Relaxed structures from a DFT study of the aqueous cleavage of the Si-N bond of Si(CH3)3-NHSiH3 (a cluster model of SiCN) by H3PO4; 3 further explicit waters

They can include metastable forms and fragments. Learned potentials proposed many of the starting structures.

The reactants' complex (3 C, 22 H, 1 N, 7 O, 1 P and 2 Si atoms, singlet), relaxed in B3LYP-D4 in a continuum of water:
36
pbc="F F F"
C -1.562 1.428 -2.922
Si -0.759 1.104 -1.279
C 0.987 1.725 -1.181
C -1.8 1.641 0.158
N -0.64 -0.735 -1.123
Si -0.114 -1.755 -2.518
O 1.098 -2.227 3.362
P 0.188 -1.298 2.404
O -1.255 -1.69 2.499
O 0.32 0.172 2.998
O 0.858 -1.397 1.055
O 3.33 -0.418 0.628
O 2.674 1.299 2.637
O -2.835 -1.786 0.297
H -1.73 2.512 -3.037
H -0.932 1.097 -3.764
H -2.538 0.922 -2.996
H 1.421 1.52 -0.19
H 0.999 2.815 -1.342
H 1.628 1.259 -1.946
H -1.351 1.317 1.109
H -2.818 1.225 0.092
H -1.878 2.74 0.17
H -1.56 -1.099 -0.76
H 1.087 -1.121 -3.096
H -1.23 -1.79 -3.482
H 0.183 -3.097 -1.978
H 0.778 -2.279 4.278
H -0.001 -0.947 -0.301
H 1.228 0.598 2.89
H 2.429 -0.822 0.727
H 3.308 0.037 -0.227
H 3.044 0.734 1.91
H 3.276 1.182 3.387
H -3.533 -1.124 0.41
H -2.299 -1.742 1.132

The products' complex (3 C, 22 H, 1 N, 7 O, 1 P and 2 Si atoms, singlet), relaxed in B3LYP-D4 in a continuum of water:
36
pbc="F F F"
C 0.616 -0.481 3.668
Si 0.595 -0.421 1.81
C 2.272 -0.023 1.108
C -0.097 -1.99 1.086
N 0.791 0.342 -2.92
Si 1.378 -1.375 -3.024
O -0.454 0.851 1.432
P -0.807 1.686 0.127
O -2.151 2.429 0.538
O -1.071 0.714 -1.009
O 0.232 2.737 -0.128
O -3.063 -1.067 -0.709
O 2.37 2.323 -1.712
O -4.108 0.727 1.05
H 1.269 -1.299 4.016
H -0.395 -0.659 4.069
H 0.995 0.463 4.091
H 2.652 0.931 1.507
H 2.991 -0.817 1.371
H 2.238 0.052 0.01
H -0.154 -1.935 -0.012
H 0.546 -2.846 1.352
H -1.109 -2.19 1.475
H 1.528 1.022 -2.6
H 2.35 -1.425 -4.133
H 0.185 -2.202 -3.286
H 1.995 -1.671 -1.72
H 3.073 1.944 -1.164
H -4.977 1.027 0.743
H 0.014 0.46 -2.198
H -2.695 -1.843 -0.26
H -2.286 -0.462 -0.848
H 0.427 0.694 -3.815
H 1.617 2.492 -1.084
H -2.923 1.814 0.738
H -3.845 -0.002 0.43

A reactant or product on its own (3 C, 11 H, 4 O, 1 P and 1 Si atoms, singlet), relaxed in B3LYP-D4 in a continuum of water:
20
pbc="F F F"
C -0.319 0.679 2.089
Si -0.609 0.513 0.263
C -2.397 0.265 -0.161
C 0.186 1.878 -0.713
O 0.139 -0.95 -0.23
P 1.579 -1.494 -0.407
O 2.592 -1.024 0.554
O 1.293 -3.055 -0.391
O 2.056 -1.124 -1.876
H 0.756 0.763 2.316
H -0.821 1.585 2.468
H -0.723 -0.19 2.633
H -2.529 0.1 -1.242
H -2.979 1.158 0.124
H -2.814 -0.601 0.378
H -0.271 2.846 -0.448
H 0.053 1.721 -1.795
H 1.266 1.941 -0.501
H 2.085 -3.616 -0.465
H 1.458 -1.395 -2.595
